Relaxed surfaces of Ni3Zn2B (P4132)

Miller indices refer to the conventional cell with roughly a = 6.3 Å. A slab's termination, or an adsorbate's site, needn't be the most stable one. Unless it was free, the lattice is the bulk crystal's, which may come from another functional.

A (110) slab (8 B, 24 Ni and 16 Zn atoms), relaxed in r2SCAN:
48
Lattice="6.3087 0 0 0 8.9219 0 0 0 22.3348" pbc="T T F"
Zn 4.516 0.115 7.319
Zn 3.37 6.577 7.319
Zn 2.528 1.745 7.389
Ni 4.861 2.514 7.442
Ni 3.025 4.178 7.442
Zn 5.357 4.946 7.389
B 0.789 7.807 8.144
Ni 0.381 0.819 8.169
Ni 0.789 3.346 8.22
Ni 1.196 5.872 8.169
Ni 5.377 7.203 8.678
Ni 2.509 8.41 8.678
B 5.662 2.296 9.134
B 2.224 4.395 9.134
Ni 3.943 3.346 9.648
Ni 4.401 0.843 9.773
Ni 3.485 5.848 9.773
Zn 1.927 1.843 9.92
Zn 5.959 4.848 9.92
B 3.943 7.807 9.943
Zn 0.315 0.025 10.49
Zn 1.263 6.667 10.49
Ni 5.901 2.499 11.073
Ni 1.985 4.192 11.073
Ni 5.14 6.96 11.262
Ni 2.746 8.653 11.262
Zn 3.469 2.206 11.845
Zn 4.417 4.485 11.845
Zn 5.082 0.387 12.415
B 0.789 3.346 12.392
Zn 2.804 6.304 12.415
Ni 1.247 1.387 12.562
Ni 0.33 5.304 12.562
Ni 0.789 7.807 12.687
B 5.379 6.757 13.2
B 2.507 8.856 13.2
Ni 5.664 2.742 13.656
Ni 2.222 3.949 13.656
Ni 3.943 7.807 14.115
Ni 3.536 1.411 14.166
B 3.943 3.346 14.191
Ni 4.35 5.28 14.166
Zn 5.683 0.485 14.946
Zn 2.203 6.206 14.946
Ni 6.18 6.975 14.893
Ni 1.706 8.639 14.893
Zn 1.362 2.116 15.015
Zn 0.215 4.576 15.015

A (110) slab with H added as an adsorbate (8 B, 1 H, 24 Ni and 16 Zn atoms), relaxed in r2SCAN with the first 24 atoms held:
49
Lattice="6.3087 0 0 0 8.9219 0 0 0 22.3348" pbc="T T F"
Zn 4.516 0.115 6.069
Zn 2.528 1.745 6.139
Zn 5.357 4.946 6.139
Zn 3.37 6.577 6.069
Ni 4.861 2.514 6.192
Ni 3.025 4.178 6.192
Ni 0.381 0.819 6.919
Ni 1.196 5.872 6.919
B 0.789 7.807 6.894
Ni 0.789 3.346 6.97
Ni 5.377 7.203 7.428
Ni 2.509 8.41 7.428
B 5.662 2.296 7.884
B 2.224 4.395 7.884
Ni 3.943 3.346 8.398
Ni 4.401 0.843 8.523
Ni 3.485 5.848 8.523
Zn 1.927 1.843 8.67
Zn 5.959 4.848 8.67
B 3.943 7.807 8.693
Zn 0.315 0.025 9.24
Zn 1.263 6.667 9.24
Ni 5.901 2.499 9.823
Ni 1.985 4.192 9.823
Ni 5.13 6.958 10.02
Ni 2.746 8.653 10.013
Zn 3.452 2.213 10.6
Zn 4.422 4.486 10.595
Zn 5.069 0.397 11.139
B 0.797 3.336 11.153
Zn 2.802 6.304 11.158
Ni 1.23 1.368 11.336
Ni 0.34 5.304 11.319
Ni 0.781 7.808 11.425
B 2.506 8.838 11.948
B 5.404 6.754 11.954
Ni 5.651 2.726 12.399
Ni 2.23 3.976 12.41
Ni 3.966 7.805 12.818
Ni 3.515 1.405 12.919
B 3.94 3.344 12.931
Ni 4.378 5.281 12.923
Zn 5.684 0.487 13.647
Zn 2.237 6.193 13.678
Ni 6.186 6.96 13.697
Ni 1.712 8.655 13.678
Zn 1.367 2.136 13.767
Zn 0.208 4.548 13.764
H 1.095 7.472 14.661

A (110) slab with H added as an adsorbate (8 B, 1 H, 24 Ni and 16 Zn atoms), relaxed in r2SCAN with the first 24 atoms held:
49
Lattice="6.3087 0 0 0 8.9219 0 0 0 22.3348" pbc="T T F"
Zn 4.516 0.115 6.069
Zn 2.528 1.745 6.139
Zn 5.357 4.946 6.139
Zn 3.37 6.577 6.069
Ni 4.861 2.514 6.192
Ni 3.025 4.178 6.192
Ni 0.381 0.819 6.919
Ni 1.196 5.872 6.919
B 0.789 7.807 6.894
Ni 0.789 3.346 6.97
Ni 5.377 7.203 7.428
Ni 2.509 8.41 7.428
B 5.662 2.296 7.884
B 2.224 4.395 7.884
Ni 3.943 3.346 8.398
Ni 4.401 0.843 8.523
Ni 3.485 5.848 8.523
Zn 1.927 1.843 8.67
Zn 5.959 4.848 8.67
B 3.943 7.807 8.693
Zn 0.315 0.025 9.24
Zn 1.263 6.667 9.24
Ni 5.901 2.499 9.823
Ni 1.985 4.192 9.823
Ni 5.136 6.958 10.013
Ni 2.743 8.657 9.998
Zn 3.47 2.208 10.624
Zn 4.408 4.492 10.595
B 0.783 3.352 11.148
Zn 5.061 0.373 11.15
Zn 2.809 6.327 11.179
Ni 1.249 1.389 11.312
Ni 0.324 5.313 11.311
Ni 0.784 7.816 11.437
B 2.497 8.83 11.91
B 5.361 6.772 11.958
Ni 5.648 2.727 12.397
Ni 2.233 3.972 12.393
B 3.934 3.333 12.944
Ni 4.353 5.279 12.924
Ni 3.951 7.816 12.928
Ni 3.549 1.374 12.982
Zn 5.777 0.484 13.631
Ni 6.21 6.968 13.633
Zn 2.209 6.186 13.714
Ni 1.764 8.645 13.651
Zn 1.373 2.152 13.75
Zn 0.208 4.567 13.759
H 3.289 0.138 14.138

A (110) slab with H added as an adsorbate (8 B, 1 H, 24 Ni and 16 Zn atoms), relaxed in r2SCAN with the first 24 atoms held:
49
Lattice="6.3087 0 0 0 8.9219 0 0 0 22.3348" pbc="T T F"
Zn 4.516 0.115 6.069
Zn 2.528 1.745 6.139
Zn 5.357 4.946 6.139
Zn 3.37 6.577 6.069
Ni 4.861 2.514 6.192
Ni 3.025 4.178 6.192
Ni 0.381 0.819 6.919
Ni 1.196 5.872 6.919
B 0.789 7.807 6.894
Ni 0.789 3.346 6.97
Ni 5.377 7.203 7.428
Ni 2.509 8.41 7.428
B 5.662 2.296 7.884
B 2.224 4.395 7.884
Ni 3.943 3.346 8.398
Ni 4.401 0.843 8.523
Ni 3.485 5.848 8.523
Zn 1.927 1.843 8.67
Zn 5.959 4.848 8.67
B 3.943 7.807 8.693
Zn 0.315 0.025 9.24
Zn 1.263 6.667 9.24
Ni 5.901 2.499 9.823
Ni 1.985 4.192 9.823
Ni 5.132 6.957 10.028
Ni 2.742 8.645 10.01
Zn 3.455 2.211 10.6
Zn 4.411 4.488 10.586
Zn 5.077 0.402 11.139
B 0.81 3.319 11.135
Zn 2.79 6.298 11.174
Ni 1.238 1.364 11.32
Ni 0.329 5.276 11.319
Ni 0.774 7.798 11.455
B 2.528 8.848 11.944
B 5.416 6.729 11.971
Ni 5.687 2.76 12.424
Ni 2.231 3.937 12.393
Ni 3.989 7.802 12.832
Ni 3.567 1.399 12.914
B 3.946 3.333 12.943
Ni 4.362 5.262 12.904
Zn 5.73 0.456 13.643
Ni 1.749 8.654 13.637
Zn 2.267 6.212 13.701
Ni 6.249 6.931 13.701
Zn 1.395 2.122 13.766
Zn 0.217 4.539 13.799
H 0.651 6.057 14.83
